Relaxed surfaces of Tb6ThSe8 (C2/m)

Miller indices refer to the conventional cell with roughly a = 14.2 Å, b = 8.2 Å, c = 14.1 Å, beta = 109.4°. A slab's termination, or an adsorbate's site, needn't be the most stable one. Unless it was free, the lattice is the bulk crystal's, which may come from another functional.

A (111) slab (32 Se, 24 Tb and 4 Th atoms), relaxed in r2SCAN with the first 30 atoms held:
60
Lattice="8.1736 0 0 0.0052 16.3266 0 0 0 24.4076" pbc="T T F"
Se 2.019 2.036 10.746
Se 2.017 6.098 10.744
Tb 4.057 8.144 10.749
Se 6.07 10.143 10.693
Se 2.058 10.159 10.716
Tb 8.15 16.306 10.746
Se 6.115 2.041 10.77
Tb 4.066 4.07 10.757
Tb 8.153 4.07 10.757
Se 6.113 6.104 10.768
Tb 8.161 8.161 10.768
Tb 4.069 12.233 10.757
Th 8.155 12.233 10.757
Se 2.067 14.323 10.821
Se 6.079 14.307 10.798
Tb 4.08 16.322 10.764
Tb 2.033 2.035 13.645
Tb 6.12 2.035 13.645
Se 4.09 4.078 13.643
Se 8.146 4.073 13.631
Tb 2.027 6.113 13.633
Se 4.074 8.079 13.587
Se 8.17 8.095 13.646
Tb 2.036 10.198 13.645
Th 6.122 10.198 13.645
Se 4.075 12.301 13.645
Se 8.155 16.318 13.648
Se 8.171 12.317 13.704
Tb 2.044 14.284 13.658
Se 4.098 16.323 13.659
Se 8.076 12.186 7.65
Se 8.077 -0.001 7.77
Se 4.085 4.096 7.805
Se 8.11 4.094 7.807
Se 4.085 8.091 7.785
Se 8.114 8.099 7.807
Se 4.084 12.232 7.782
Se 4.094 16.287 7.812
Tb 6.085 2.022 8.048
Tb 2.011 6.105 8.025
Tb 6.103 6.101 8.014
Tb 6.095 10.196 7.981
Th 1.948 14.219 8.014
Tb 6.116 14.25 8.057
Tb 0.014 4.058 16.333
Tb 4.079 4.07 16.341
Tb 8.155 8.216 16.349
Tb -0.001 0.026 16.356
Tb 4.089 0.024 16.363
Th 4.157 8.247 16.375
Tb 4.118 12.213 16.357
Tb 8.174 12.264 16.412
Se 2.046 2.041 16.723
Se 6.13 2.049 16.669
Se 2.029 6.124 16.659
Se 2.02 10.261 16.734
Se 2.065 14.303 16.68
Se 6.2 10.288 16.849
Se 6.16 6.095 16.921
Se 6.132 14.324 16.924

A (111) slab (32 Se, 24 Tb and 4 Th atoms), relaxed in r2SCAN with the first 30 atoms held:
60
Lattice="8.1736 0 0 0.0052 16.3266 0 0 0 24.4076" pbc="T T F"
Se 8.076 12.186 6.4
Se 8.077 -0.001 6.52
Se 4.085 8.091 6.535
Se 4.084 12.232 6.532
Se 4.085 4.096 6.555
Se 8.11 4.094 6.557
Se 8.114 8.099 6.557
Se 4.094 16.287 6.562
Tb 6.095 10.196 6.731
Tb 6.085 2.022 6.798
Tb 2.011 6.105 6.775
Tb 6.103 6.101 6.764
Th 1.948 14.219 6.764
Tb 6.116 14.25 6.807
Se 6.07 10.143 9.443
Se 2.019 2.036 9.496
Se 6.115 2.041 9.52
Tb 4.066 4.07 9.507
Tb 8.153 4.07 9.507
Se 2.017 6.098 9.494
Se 6.113 6.104 9.518
Tb 4.057 8.144 9.499
Tb 8.161 8.161 9.518
Se 2.058 10.159 9.466
Tb 4.069 12.233 9.507
Th 8.155 12.233 9.507
Se 6.079 14.307 9.548
Tb 4.08 16.322 9.514
Tb 8.15 16.306 9.496
Se 2.067 14.323 9.571
Se 4.119 4.108 12.317
Se 8.108 4.12 12.317
Se 4.094 8.028 12.286
Se 0.007 8.09 12.331
Se 4.096 12.349 12.342
Se 4.124 16.319 12.337
Se 8.121 16.303 12.33
Tb 6.126 2.051 12.41
Tb 2.025 6.079 12.386
Se 0.015 12.305 12.416
Tb 2.046 14.332 12.418
Tb 2.022 2.052 12.49
Tb 2.084 10.189 12.556
Th 6.101 10.18 12.565
Tb 0.018 4.052 15.031
Tb 4.061 4.067 15.032
Tb 0.004 0.044 15.05
Tb 4.076 0.037 15.054
Tb 8.141 8.232 15.06
Th 4.156 8.265 15.102
Tb 4.125 12.218 15.077
Tb 8.16 12.268 15.14
Se 6.122 2.056 15.405
Se 2.021 6.135 15.38
Se 2.06 14.307 15.408
Se 2.044 2.045 15.51
Se 6.154 6.091 15.624
Se 2.014 10.273 15.569
Se 6.129 14.34 15.626
Se 6.191 10.297 15.703

A (111) slab (32 Se, 24 Tb and 4 Th atoms), relaxed in r2SCAN with the first 30 atoms held:
60
Lattice="8.1736 0 0 0.0052 16.3266 0 0 0 24.4076" pbc="T T F"
Se 6.16 6.095 6.236
Se 6.132 14.324 6.234
Se 6.2 10.288 6.309
Se 2.046 2.041 6.434
Se 2.02 10.261 6.423
Se 6.13 2.049 6.488
Se 2.029 6.124 6.499
Se 2.065 14.303 6.478
Tb 8.174 12.264 6.746
Tb -0.001 0.026 6.801
Tb 4.089 0.024 6.795
Tb 0.014 4.058 6.824
Tb 4.079 4.07 6.816
Th 4.157 8.247 6.783
Tb 8.155 8.216 6.809
Tb 4.118 12.213 6.801
Tb 2.033 2.035 9.512
Tb 6.12 2.035 9.512
Se 4.09 4.078 9.515
Se 8.146 4.073 9.526
Tb 2.027 6.113 9.525
Se 8.17 8.095 9.512
Tb 2.036 10.198 9.512
Th 6.122 10.198 9.512
Se 4.075 12.301 9.513
Se 8.171 12.317 9.454
Tb 2.044 14.284 9.5
Se 4.098 16.323 9.498
Se 8.155 16.318 9.51
Se 4.074 8.079 9.571
Se 6.053 14.309 12.159
Tb 4.026 4.028 12.346
Se 6.108 6.096 12.299
Se 2.098 14.326 12.278
Tb 4.051 0.016 12.371
Se 2.005 2.01 12.434
Se 6.123 2.024 12.352
Tb 0.009 4.03 12.357
Se 2.011 6.092 12.363
Tb 0.01 8.183 12.368
Tb 4.024 8.16 12.398
Se 6.075 10.146 12.426
Tb 4.055 12.225 12.434
Tb 8.174 16.257 12.431
Se 2.047 10.171 12.454
Th 8.167 12.272 12.499
Tb 6.135 14.236 14.96
Tb 6.077 2.012 15.076
Tb 2.006 6.097 15.086
Tb 6.097 6.09 15.058
Tb 6.09 10.208 15.149
Th 1.922 14.21 15.106
Se 4.081 4.09 15.306
Se 8.102 4.09 15.31
Se 4.085 8.081 15.343
Se 8.103 8.086 15.318
Se 4.106 16.265 15.303
Se 8.061 0 15.382
Se 4.088 12.246 15.371
Se 8.07 12.181 15.565

A (111) slab with H added as an adsorbate (1 H, 32 Se, 24 Tb and 4 Th atoms), relaxed in r2SCAN with the first 30 atoms held:
61
Lattice="8.1736 0 0 0.0052 16.3266 0 0 0 24.4076" pbc="T T F"
Se 6.16 6.095 6.236
Se 6.132 14.324 6.234
Se 6.2 10.288 6.309
Se 2.046 2.041 6.434
Se 2.02 10.261 6.423
Se 6.13 2.049 6.488
Se 2.029 6.124 6.499
Se 2.065 14.303 6.478
Tb 8.174 12.264 6.746
Tb -0.001 0.026 6.801
Tb 4.089 0.024 6.795
Tb 0.014 4.058 6.824
Tb 4.079 4.07 6.816
Th 4.157 8.247 6.783
Tb 8.155 8.216 6.809
Tb 4.118 12.213 6.801
Tb 2.033 2.035 9.512
Tb 6.12 2.035 9.512
Se 4.09 4.078 9.515
Se 8.146 4.073 9.526
Tb 2.027 6.113 9.525
Se 8.17 8.095 9.512
Tb 2.036 10.198 9.512
Th 6.122 10.198 9.512
Se 4.075 12.301 9.513
Se 8.171 12.317 9.454
Tb 2.044 14.284 9.5
Se 4.098 16.323 9.498
Se 8.155 16.318 9.51
Se 4.074 8.079 9.571
Se 6.082 14.333 12.238
Tb 4.027 4.032 12.347
Se 6.117 6.103 12.309
Se 2.068 14.295 12.346
Tb 0.017 0 12.377
Tb 4.03 0.018 12.361
Se 2.019 2.028 12.445
Se 6.114 2.034 12.355
Tb 0.018 4.031 12.356
Se 2.012 6.104 12.367
Tb 0.012 8.212 12.369
Tb 4.031 8.173 12.408
Se 6.064 10.123 12.413
Tb 4.101 12.218 12.418
Th 8.142 12.21 12.434
Se 2.066 10.185 12.46
Tb 6.112 14.249 15.027
Tb 6.099 2.053 15.084
Tb 2.019 6.117 15.098
Tb 6.114 6.113 15.066
Tb 6.112 10.206 15.13
Se 8.058 0.012 15.318
Se 4.093 4.113 15.301
Se 8.12 4.108 15.305
Se 4.095 8.092 15.346
Se 8.124 8.101 15.315
Se 4.147 16.324 15.297
Se 4.111 12.233 15.357
Th 2.001 14.271 15.386
Se 8.084 12.214 15.486
H 2.052 14.374 17.479

A (111) slab with H added as an adsorbate (1 H, 32 Se, 24 Tb and 4 Th atoms), relaxed in r2SCAN with the first 30 atoms held:
61
Lattice="8.1736 0 0 0.0052 16.3266 0 0 0 24.4076" pbc="T T F"
Se 8.076 12.186 6.4
Se 8.077 -0.001 6.52
Se 4.085 8.091 6.535
Se 4.084 12.232 6.532
Se 4.085 4.096 6.555
Se 8.11 4.094 6.557
Se 8.114 8.099 6.557
Se 4.094 16.287 6.562
Tb 6.095 10.196 6.731
Tb 6.085 2.022 6.798
Tb 2.011 6.105 6.775
Tb 6.103 6.101 6.764
Th 1.948 14.219 6.764
Tb 6.116 14.25 6.807
Se 6.07 10.143 9.443
Se 2.019 2.036 9.496
Se 6.115 2.041 9.52
Tb 4.066 4.07 9.507
Tb 8.153 4.07 9.507
Se 2.017 6.098 9.494
Se 6.113 6.104 9.518
Tb 4.057 8.144 9.499
Tb 8.161 8.161 9.518
Se 2.058 10.159 9.466
Tb 4.069 12.233 9.507
Th 8.155 12.233 9.507
Se 6.079 14.307 9.548
Tb 4.08 16.322 9.514
Tb 8.15 16.306 9.496
Se 2.067 14.323 9.571
Se 4.114 4.101 12.325
Se 8.129 4.105 12.321
Se 4.085 8.059 12.312
Se 8.171 8.081 12.344
Se 4.093 12.333 12.346
Se 4.13 16.3 12.34
Se 8.122 16.294 12.331
Tb 6.124 2.039 12.411
Tb 2.042 6.103 12.385
Se 8.173 12.307 12.407
Tb 2.045 14.311 12.431
Tb 2.031 2.029 12.484
Tb 2.068 10.192 12.535
Th 6.1 10.177 12.529
Tb 0.001 4.031 15.039
Tb 4.077 4.048 15.047
Tb 0.005 0.029 15.056
Tb 4.073 0.027 15.062
Tb 8.149 8.217 15.083
Tb 4.114 12.204 15.088
Tb 8.154 12.259 15.132
Th 4.122 8.225 15.328
Se 6.122 2.03 15.395
Se 2.001 6.086 15.36
Se 2.057 14.297 15.412
Se 2.043 2.032 15.507
Se 1.991 10.281 15.527
Se 6.177 6.051 15.566
Se 6.197 10.291 15.645
Se 6.123 14.331 15.611
H 3.969 8.253 17.428

A (111) slab with H added as an adsorbate (1 H, 32 Se, 24 Tb and 4 Th atoms), relaxed in r2SCAN with the first 30 atoms held:
61
Lattice="8.1736 0 0 0.0052 16.3266 0 0 0 24.4076" pbc="T T F"
Se 6.16 6.095 6.236
Se 6.132 14.324 6.234
Se 6.2 10.288 6.309
Se 2.046 2.041 6.434
Se 2.02 10.261 6.423
Se 6.13 2.049 6.488
Se 2.029 6.124 6.499
Se 2.065 14.303 6.478
Tb 8.174 12.264 6.746
Tb -0.001 0.026 6.801
Tb 4.089 0.024 6.795
Tb 0.014 4.058 6.824
Tb 4.079 4.07 6.816
Th 4.157 8.247 6.783
Tb 8.155 8.216 6.809
Tb 4.118 12.213 6.801
Tb 2.033 2.035 9.512
Tb 6.12 2.035 9.512
Se 4.09 4.078 9.515
Se 8.146 4.073 9.526
Tb 2.027 6.113 9.525
Se 8.17 8.095 9.512
Tb 2.036 10.198 9.512
Th 6.122 10.198 9.512
Se 4.075 12.301 9.513
Se 8.171 12.317 9.454
Tb 2.044 14.284 9.5
Se 4.098 16.323 9.498
Se 8.155 16.318 9.51
Se 4.074 8.079 9.571
Se 6.102 2.027 12.347
Tb 4.009 4.033 12.337
Se 6.096 6.093 12.294
Tb 4.044 0.016 12.39
Se 2.013 2.021 12.427
Tb 8.173 4.02 12.353
Se 1.992 6.085 12.36
Tb 4.004 8.15 12.393
Tb 8.173 8.174 12.365
Se 6.062 10.16 12.43
Tb 3.999 12.212 12.426
Se 2.099 14.348 12.36
Se 6.068 14.284 12.4
Tb 0.01 16.296 12.375
Se 2.044 10.143 12.454
Th 0.037 12.255 12.455
Tb 6.034 2.014 15.071
Tb 1.96 6.07 15.086
Tb 6.056 6.07 15.051
Se 0.001 0.25 15.194
Tb 6.025 10.122 15.151
Se 4.035 4.077 15.301
Se 8.061 4.092 15.305
Se 8.062 8.04 15.315
Th 1.785 14.188 15.274
Tb 6.412 14.252 15.268
Se 4.175 16.181 15.326
Se 4.028 8.048 15.352
Se 8.156 11.858 15.372
Se 4.166 12.312 15.358
H 8.173 14.265 16.607

A (111) slab with H added as an adsorbate (1 H, 32 Se, 24 Tb and 4 Th atoms), relaxed in r2SCAN with the first 30 atoms held:
61
Lattice="8.1736 0 0 0.0052 16.3266 0 0 0 24.4076" pbc="T T F"
Se 6.16 6.095 6.236
Se 6.132 14.324 6.234
Se 6.2 10.288 6.309
Se 2.046 2.041 6.434
Se 2.02 10.261 6.423
Se 6.13 2.049 6.488
Se 2.029 6.124 6.499
Se 2.065 14.303 6.478
Tb 8.174 12.264 6.746
Tb -0.001 0.026 6.801
Tb 4.089 0.024 6.795
Tb 0.014 4.058 6.824
Tb 4.079 4.07 6.816
Th 4.157 8.247 6.783
Tb 8.155 8.216 6.809
Tb 4.118 12.213 6.801
Tb 2.033 2.035 9.512
Tb 6.12 2.035 9.512
Se 4.09 4.078 9.515
Se 8.146 4.073 9.526
Tb 2.027 6.113 9.525
Se 8.17 8.095 9.512
Tb 2.036 10.198 9.512
Th 6.122 10.198 9.512
Se 4.075 12.301 9.513
Se 8.171 12.317 9.454
Tb 2.044 14.284 9.5
Se 4.098 16.323 9.498
Se 8.155 16.318 9.51
Se 4.074 8.079 9.571
Se 6.07 14.262 12.232
Se 6.118 6.076 12.303
Se 2.09 14.478 12.254
Tb 8.142 0.022 12.381
Tb 4.103 0.078 12.352
Se 2.022 2.025 12.442
Se 6.13 2.058 12.351
Tb 0.015 4.018 12.366
Tb 4.044 4.016 12.356
Se 2.02 6.087 12.363
Tb 4.065 8.129 12.397
Tb 8.157 8.151 12.364
Se 2.053 10.057 12.412
Se 6.078 10.196 12.453
Tb 3.914 12.23 12.512
Th 0.113 12.259 12.515
H 1.963 12.399 13.768
Tb 6.145 14.257 15.009
Tb 6.1 2.013 15.074
Tb 2.02 6.074 15.091
Tb 6.113 6.062 15.065
Th 1.969 14.12 15.092
Tb 6.103 10.144 15.191
Se 4.092 4.073 15.316
Se 8.125 4.073 15.32
Se 8.121 8.063 15.324
Se 4.117 16.265 15.294
Se 8.11 16.308 15.336
Se 4.098 8.055 15.351
Se 4.186 12.229 15.498
Se 8.01 12.177 15.631
